Relaxed surfaces of InSe3Mg3As (R3m)

Miller indices refer to the conventional cell with roughly a = 4.2 Å, c = 41.8 Å. A slab's termination, or an adsorbate's site, needn't be the most stable one. Unless it was free, the lattice is the bulk crystal's, which may come from another functional.

A (1 0 -1 16) slab (5 As, 5 In, 15 Mg and 15 Se atoms), relaxed in r2SCAN with the first 8 atoms held:
40
Lattice="4.2428 0 0 0 24.0022 0 0 0 22.9341" pbc="T T F"
Se 0 7.554 11.413
Mg 2.121 9.033 11.443
As 0 1.492 11.499
In 2.121 2.992 11.501
Se 0 13.514 11.471
Mg 2.121 15.006 11.481
Se 0 19.486 11.51
Mg 2.121 20.979 11.521
As 0 19.225 6.936
Se 0 1.469 7.099
Se 0 7.507 7.151
Se 0 13.472 7.18
In 2.121 20.509 7.602
Mg 2.121 2.616 7.711
Mg 2.121 8.718 7.663
Mg 2.121 14.715 7.69
Mg 0 6.065 9.239
Se 2.121 4.601 9.31
Mg 0 12.077 9.289
Mg 0 18.064 9.28
In 0 23.951 9.313
Se 2.121 10.571 9.388
Se 2.121 16.53 9.439
As 2.121 22.459 9.36
Se 2.121 10.614 13.494
As 2.121 4.539 13.645
Mg 0 12.138 13.642
Se 2.121 16.498 13.587
Mg 0 18.008 13.632
Se 2.121 22.485 13.639
In 0 6.03 13.699
Mg 0 23.966 13.7
Mg 2.121 2.552 15.32
In 2.121 8.703 15.268
Mg 2.121 14.667 15.307
Mg 2.121 20.564 15.286
Se 0 1.363 15.849
Se 0 13.423 15.815
Se 0 19.348 15.803
As 0 7.456 15.986

A (11-20) slab (5 As, 5 In, 15 Mg and 15 Se atoms), relaxed in r2SCAN:
40
Lattice="7.3487 0 0 2.4496 13.8594 0 0 0 22.8255" pbc="T T F"
As 7.21 13.113 6.809
Se 7.345 2.631 7.098
Se 2.453 6.073 7.108
Se 4.931 9.509 7.101
In 7.029 0.078 7.609
Mg 2.232 3.653 7.614
Mg 4.675 7.098 7.623
Mg 7.127 10.633 7.585
Mg 1.307 6.904 9.236
Mg 3.763 10.278 9.236
In 6.269 13.767 9.171
Se 3.775 2.62 9.328
Mg 6.22 3.446 9.252
Se 6.222 6.011 9.319
Se 8.648 9.478 9.289
As 3.796 12.902 9.274
Se 7.431 2.617 11.413
Mg 2.531 3.478 11.413
Se 2.506 6.058 11.413
Mg 4.976 6.877 11.413
Se 4.962 9.452 11.413
Mg 7.426 10.305 11.413
As 7.399 12.945 11.413
In 2.543 13.75 11.413
Se 3.775 2.62 13.497
Se 6.222 6.011 13.506
Se 8.648 9.478 13.537
Mg 6.22 3.446 13.573
Mg 1.307 6.904 13.59
Mg 3.763 10.278 13.589
As 3.796 12.902 13.551
In 6.269 13.767 13.655
In 7.029 0.078 15.216
Mg 2.232 3.653 15.212
Mg 4.675 7.098 15.202
Mg 7.127 10.633 15.24
Se 7.345 2.631 15.727
Se 2.453 6.073 15.718
Se 4.931 9.509 15.724
As 7.21 13.113 16.016

A (11-23) slab (5 As, 5 In, 15 Mg and 15 Se atoms), relaxed in r2SCAN with the first 16 atoms held:
40
Lattice="7.3487 0 0 -1.2248 14.0208 0 0 0 24.4154" pbc="T T F"
Se 1.225 9.072 10.298
Mg 3.674 9.915 10.427
As 3.674 12.51 10.824
In 6.124 13.365 10.955
Se 0 2.018 11.364
Mg 2.45 2.838 11.489
Se 2.45 5.374 11.877
Mg 4.899 6.217 12.007
Se 4.899 8.751 12.394
Mg 0 9.594 12.524
As 0 12.189 12.921
In 2.45 13.044 13.051
Se 3.674 1.697 13.461
Mg 6.124 2.517 13.586
Se 6.124 5.053 13.974
Mg 1.225 5.896 14.104
Se -0.116 2.599 7.03
Mg 1.986 3.581 7.659
Se 2.438 6.05 7.655
Se 4.831 9.43 8.217
Mg 4.656 6.942 8.307
As -0.324 13.026 8.493
Mg -0.319 10.455 8.808
Mg 6.2 3.066 9.169
Se 3.659 2.309 9.281
In 1.956 13.734 9.297
Mg 1.224 6.519 9.81
Se 6.152 5.613 9.873
Se 1.195 8.482 14.537
Mg 3.689 9.207 14.602
As 3.89 11.843 14.925
In -1.019 12.921 15.24
Mg 2.1 2.553 15.26
Se -0.108 1.454 15.68
Mg 4.574 5.871 15.79
Se 2.337 4.841 16.162
Mg -0.427 9.325 16.316
In 2.031 11.835 16.579
Se 4.742 8.191 16.698
As -0.235 11.68 17.514

A (1 0 -1 10) slab (4 As, 4 In, 12 Mg and 12 Se atoms), relaxed in r2SCAN with the first 14 atoms held:
32
Lattice="4.2428 0 0 0 18.4957 0 0 0 24.3612" pbc="T T F"
As 0 18.49 9.946
In 2.121 1.453 10.292
Mg 0 10.719 10.276
Se 0 5.914 11.253
Se 2.121 15.073 11.332
Mg 2.121 7.346 11.622
Mg 0 16.523 11.685
As 2.121 2.427 12.7
Se 0 11.701 12.677
In 0 3.886 13.045
Mg 2.121 13.152 13.029
Se 2.121 8.347 14.007
Se 0 17.506 14.085
Mg 0 9.779 14.375
As 2.121 15.858 6.925
Se 0 6.796 7.196
In 0 16.958 7.82
Mg 2.121 7.829 7.93
Se 2.121 3.383 8.552
Se 0 12.541 8.61
Mg 0 4.752 8.737
Mg 2.121 13.914 8.76
Se 2.121 9.282 10.051
Mg 2.121 0.478 14.464
Mg 0 15.346 15.225
As 0 4.844 15.617
In 2.121 6.28 15.592
Se 2.121 14.027 15.592
Mg 2.121 11.692 16.608
Mg 0 2.468 16.694
Se 0 10.441 16.87
Se 2.121 1.198 16.951
